Relaxed structures: Al0.75Ga0.25As0.9375Sb0.0625/GaAs0.875Sb0.125 on InP(001)

Each layer is strained to the substrate's lattice, and an alloy is one quasirandom cell.

Bulk Al0.75Ga0.25As0.9375Sb0.0625, strained in its (001) plane (12 Al, 15 As, 4 Ga and 1 Sb atoms), relaxed in r2SCAN+rVV10:
32
Lattice="8.3226 0 0 0 8.3226 0 0 0 11.0059" pbc="T T T"
Al 8.321 0.009 0.695
Al 8.321 4.153 0.693
Al 4.164 0.098 0.776
Ga 4.163 4.076 0.755
As 2.064 0.017 2.097
As 6.26 0.015 2.099
As 2.066 4.144 2.093
As 6.257 4.144 2.095
Al 2.083 6.237 3.443
Al 6.239 6.236 3.444
Al 2.07 2.085 3.464
Al 6.254 2.085 3.465
As 0.001 2.078 4.803
As 4.161 2.079 4.814
As 4.162 6.243 4.813
As 8.322 6.239 4.808
Al 0.001 0.016 6.163
Al 4.161 0.001 6.188
Ga 0.001 4.139 6.16
Ga 4.161 4.16 6.189
As 2.064 0.018 7.537
As 6.258 0.016 7.532
As 2.061 4.145 7.546
As 6.261 4.147 7.542
Al 2.071 2.08 8.938
Ga 6.248 2.081 8.94
Al 1.978 6.244 8.86
Al 6.346 6.245 8.863
As 0.001 2.081 10.323
As 4.158 2.078 10.314
As 0.001 6.242 10.33
Sb 4.162 6.243 10.312

A superlattice of the two layers (19 Al, 44 As, 29 Ga and 4 Sb atoms), relaxed in r2SCAN:
96
Lattice="8.3226 0 0 0 8.3226 0 0 0 33.1607" pbc="T T T"
Al 0.001 4.174 0.708
Ga 4.161 4.165 0.685
Al 0.024 8.308 0.749
Al 4.138 8.316 0.726
As 2.087 4.171 2.07
As 6.236 4.17 2.064
As 2.09 8.312 2.115
As 6.234 8.312 2.071
Al 2.094 2.092 3.431
Al 6.229 2.083 3.417
Al 6.235 6.237 3.444
Al 2.088 6.229 3.461
As 8.32 2.079 4.749
As 4.165 2.081 4.805
As 4.166 6.24 4.822
As 8.318 6.236 4.804
Al 0.001 0.025 6.139
Ga 8.321 4.127 6.143
Al 4.161 0.004 6.183
Ga 4.163 4.156 6.186
As 2.06 0.022 7.526
As 6.263 0.019 7.52
As 2.058 4.141 7.537
As 6.264 4.143 7.531
Al 6.348 6.242 8.849
Al 2.069 2.08 8.934
Ga 6.249 2.083 8.93
Al 1.975 6.243 8.851
As 4.161 2.081 10.307
As 8.32 2.085 10.316
Sb 4.165 6.24 10.305
As 8.32 6.238 10.32
Al 8.312 0.009 11.683
Al 8.319 4.152 11.698
Al 4.174 0.102 11.771
Ga 4.164 4.073 11.765
As 2.059 0.023 13.059
As 6.265 0.022 13.11
As 2.06 4.141 13.104
As 6.261 4.141 13.114
Al 2.082 6.266 14.415
Al 2.056 2.059 14.456
Al 6.266 2.082 14.495
Al 6.241 6.243 14.456
As 0.02 2.066 15.849
As 4.141 2.062 15.8
As 0.021 6.259 15.797
As 4.141 6.261 15.788
Ga 4.067 4.165 17.133
Ga 0.092 4.175 17.16
Ga 0.009 8.312 17.229
Ga 4.153 8.319 17.21
As 2.089 4.169 18.601
Sb 6.232 4.172 18.595
As 2.088 8.316 18.602
As 6.235 8.315 18.598
Ga 6.232 1.993 20.033
Ga 2.089 2.075 19.97
Ga 2.085 6.249 19.99
Ga 6.237 6.333 20.059
As 0.011 2.064 21.343
As 4.149 2.063 21.39
As 0.012 6.258 21.388
As 4.148 6.261 21.402
Ga 0.015 0.024 22.737
Ga 0.001 4.137 22.716
Ga 4.145 0.002 22.78
Ga 4.162 4.16 22.751
As 2.059 0.018 24.113
As 6.262 0.015 24.114
As 2.062 4.146 24.109
As 6.263 4.146 24.109
Ga 1.995 6.257 25.433
Ga 2.073 2.067 25.505
Ga 6.25 2.081 25.521
Ga 6.338 6.24 25.455
As 0.016 2.069 26.894
As 4.145 2.063 26.891
Sb 4.151 6.249 26.902
As 0.02 6.255 26.895
Ga 0.084 4.156 28.24
Ga 0.007 0.009 28.312
Ga 4.063 4.057 28.319
Ga 4.159 0.092 28.384
As 2.066 0.022 29.727
As 6.259 0.027 29.732
As 2.055 4.138 29.731
Sb 6.255 4.143 29.731
Ga 2.05 2.074 31.132
Ga 2.079 6.248 31.088
Ga 6.272 1.994 31.209
Ga 6.241 6.336 31.16
As 4.143 2.059 32.509
As 0.016 6.262 32.509
As 4.143 6.263 32.494
As 0.019 2.06 32.569
